Relaxed structures from a DFT study of these cases:
- Ti in place of one Rh atom in the top plane of the Rh(111) surface
- Ti in place of one Rh atom 2.2 Å below the Rh(111) surface
- Ti in place of one Rh atom 4.3 Å below the Rh(111) surface

They can include metastable forms, forms that only their symmetry keeps from distorting, and reference structures, such as a clean host or a free molecule. Many lattices were held, and may come from another functional. Learned potentials proposed many of the starting structures, and made any amorphous part.

A slab (53 Rh and 1 Ti atoms), relaxed in rev-vdW-DF2 with the first 18 atoms held:
54
Lattice="8.0755 0 0 -4.0377 6.9936 0 0 0 24.5" pbc="T T F"
Rh 1.346 0.777 5.5
Rh 4.038 0.777 5.5
Rh 6.73 0.777 5.5
Rh 0 3.108 5.5
Rh 2.692 3.108 5.5
Rh 5.384 3.108 5.5
Rh -1.346 5.439 5.5
Rh 1.346 5.439 5.5
Rh 4.038 5.439 5.5
Rh 0 0 7.698
Rh 2.692 0 7.698
Rh 5.384 0 7.698
Rh -1.346 2.331 7.698
Rh 1.346 2.331 7.698
Rh 4.038 2.331 7.698
Rh -2.692 4.662 7.698
Rh 0 4.662 7.698
Rh 2.692 4.662 7.698
Rh 0.004 1.555 9.875
Rh 2.687 1.555 9.875
Rh 5.384 1.554 9.87
Rh -1.343 3.889 9.875
Rh 1.346 3.885 9.874
Rh 4.035 3.889 9.875
Rh -2.692 6.217 9.884
Rh -0.002 6.212 9.875
Rh 2.694 6.212 9.875
Rh 1.346 0.779 12.093
Rh 4.046 0.782 12.063
Rh 6.721 0.782 12.063
Rh -0.004 3.106 12.093
Rh 2.696 3.106 12.093
Rh 5.384 3.098 12.063
Rh -1.344 5.439 12.093
Rh 1.346 5.444 12.093
Rh 4.036 5.439 12.093
Rh 5.384 0.012 14.263
Rh 1.346 2.326 14.284
Rh 4.048 2.325 14.262
Rh 6.719 2.325 14.263
Rh -2.692 4.681 14.296
Rh -0.004 4.665 14.284
Rh 2.696 4.665 14.284
Rh -4.021 6.984 14.296
Rh -1.363 6.984 14.296
Rh 0.017 1.542 16.435
Rh 2.675 1.542 16.435
Rh 5.384 1.554 16.419
Rh -1.348 3.906 16.435
Rh 1.346 3.885 16.436
Rh 4.039 3.906 16.435
Ti -2.692 6.216 16.428
Rh -0.019 6.208 16.435
Rh 2.71 6.208 16.435

A slab (53 Rh and 1 Ti atoms), relaxed in rev-vdW-DF2 with the first 18 atoms held:
54
Lattice="8.0755 0 0 -4.0377 6.9936 0 0 0 24.5" pbc="T T F"
Rh 1.346 0.777 5.5
Rh 4.038 0.777 5.5
Rh 6.73 0.777 5.5
Rh 0 3.108 5.5
Rh 2.692 3.108 5.5
Rh 5.384 3.108 5.5
Rh -1.346 5.439 5.5
Rh 1.346 5.439 5.5
Rh 4.038 5.439 5.5
Rh 0 0 7.698
Rh 2.692 0 7.698
Rh 5.384 0 7.698
Rh -1.346 2.331 7.698
Rh 1.346 2.331 7.698
Rh 4.038 2.331 7.698
Rh -2.692 4.662 7.698
Rh 0 4.662 7.698
Rh 2.692 4.662 7.698
Rh 0 1.556 9.88
Rh 2.693 1.555 9.876
Rh 5.383 1.555 9.876
Rh -1.34 3.889 9.866
Rh 1.34 3.889 9.866
Rh 4.038 3.884 9.876
Rh -2.69 6.216 9.88
Rh 0 6.21 9.866
Rh 2.69 6.216 9.88
Rh 1.353 0.781 12.092
Rh 4.038 0.784 12.082
Rh 6.723 0.781 12.092
Rh 0 3.11 12.098
Rh 2.697 3.105 12.082
Rh 5.378 3.105 12.082
Rh -1.345 5.439 12.098
Rh 1.345 5.439 12.098
Rh 4.038 5.431 12.092
Rh 0 0 14.263
Rh 2.711 0.03 14.269
Rh 5.364 0.03 14.269
Rh 1.381 2.333 14.269
Ti 4.038 2.331 14.348
Rh 6.694 2.333 14.268
Rh 2.708 4.631 14.269
Rh 5.367 4.631 14.269
Rh 0 4.662 14.276
Rh 0 1.548 16.401
Rh 2.707 1.563 16.44
Rh 5.368 1.563 16.439
Rh -1.355 3.88 16.42
Rh 1.356 3.88 16.42
Rh 4.038 3.868 16.44
Rh -2.697 6.219 16.401
Rh 0 6.228 16.42
Rh 2.697 6.22 16.4

A slab (53 Rh and 1 Ti atoms), relaxed in rev-vdW-DF2 with the first 18 atoms held:
54
Lattice="8.0755 0 0 -4.0377 6.9936 0 0 0 24.5" pbc="T T F"
Rh 1.346 0.777 5.5
Rh 4.038 0.777 5.5
Rh 6.73 0.777 5.5
Rh 0 3.108 5.5
Rh 2.692 3.108 5.5
Rh 5.384 3.108 5.5
Rh -1.346 5.439 5.5
Rh 1.346 5.439 5.5
Rh 4.038 5.439 5.5
Rh 0 0 7.698
Rh 2.692 0 7.698
Rh 5.384 0 7.698
Rh -1.346 2.331 7.698
Rh 1.346 2.331 7.698
Rh 4.038 2.331 7.698
Rh -2.692 4.662 7.698
Rh 0 4.662 7.698
Rh 2.692 4.662 7.698
Rh -0.004 1.552 9.885
Rh 2.692 1.553 9.886
Rh 5.388 1.552 9.885
Rh -1.346 3.892 9.883
Rh 1.345 3.886 9.886
Rh 4.039 3.886 9.886
Rh -2.686 6.213 9.883
Rh -0.006 6.213 9.883
Rh 2.692 6.222 9.885
Rh 1.362 0.751 12.096
Rh 4.022 0.752 12.096
Rh 6.73 0.777 12.095
Rh -0.014 3.135 12.096
Rh 2.692 3.108 12.094
Rh 5.398 3.135 12.096
Ti -1.346 5.439 12.094
Rh 1.316 5.438 12.096
Rh 4.068 5.438 12.096
Rh -1.346 2.335 14.268
Rh 1.35 2.334 14.275
Rh 4.033 2.334 14.275
Rh -2.68 4.669 14.289
Rh -0.011 4.669 14.289
Rh 2.692 4.657 14.275
Rh -4.034 6.992 14.268
Rh -1.346 6.98 14.289
Rh 1.342 6.992 14.268
Rh 0.005 1.557 16.424
Rh 5.38 1.557 16.424
Rh -1.346 3.884 16.443
Rh -2.693 6.218 16.443
Rh 0.002 6.217 16.443
Rh 2.692 6.211 16.424
Rh 2.692 1.576 16.464
Rh 1.365 3.875 16.464
Rh 4.019 3.875 16.464
